Relaxed surfaces of Mg2ZnS3 (Cmc21)

Miller indices refer to the conventional cell with roughly a = 11.8 Å, b = 6.8 Å, c = 6.4 Å. A slab's termination, or an adsorbate's site, needn't be the most stable one. Unless it was free, the lattice is the bulk crystal's, which may come from another functional.

A (100) slab (16 Mg, 24 S and 8 Zn atoms), relaxed in r2SCAN+rVV10:
48
Lattice="6.3674 0 0 0 13.6576 0 0 0 26.1543" pbc="T T F"
S 4.013 1.145 7.097
S 0.829 12.513 7.097
Zn 6.131 0.731 7.648
Zn 2.948 12.926 7.648
Mg 3.277 2.401 9.041
S 3.905 4.718 8.952
S 0.721 8.94 8.952
Mg 0.093 11.256 9.041
S 0.797 2.233 9.072
S 3.981 11.425 9.072
Mg 6.168 4.395 9.421
Mg 2.985 9.263 9.421
S 3.988 1.216 11.133
Mg 3.248 5.638 11.063
Mg 0.064 8.019 11.063
S 0.805 12.442 11.133
Mg 0.076 1.113 11.15
S 0.795 5.669 11.185
S 3.979 7.989 11.185
Mg 3.26 12.545 11.15
Zn 3.261 2.307 13.077
S 0.905 2.353 13.077
Zn 0.036 4.534 13.077
S 4.068 4.492 13.077
Zn 3.219 9.124 13.077
S 0.884 9.166 13.077
S 4.088 11.304 13.077
Zn 0.077 11.35 13.077
Mg 0.076 1.113 15.004
S 3.988 1.216 15.021
S 0.795 5.669 14.97
S 3.979 7.989 14.97
S 0.805 12.442 15.021
Mg 3.26 12.545 15.004
Mg 3.248 5.638 15.092
Mg 0.064 8.019 15.092
Mg 6.168 4.395 16.734
Mg 2.985 9.263 16.734
S 0.797 2.233 17.082
Mg 3.277 2.401 17.113
Mg 0.093 11.256 17.113
S 3.981 11.425 17.082
S 3.905 4.718 17.202
S 0.721 8.94 17.202
Zn 6.131 0.731 18.506
Zn 2.948 12.926 18.506
S 4.013 1.145 19.057
S 0.829 12.513 19.057
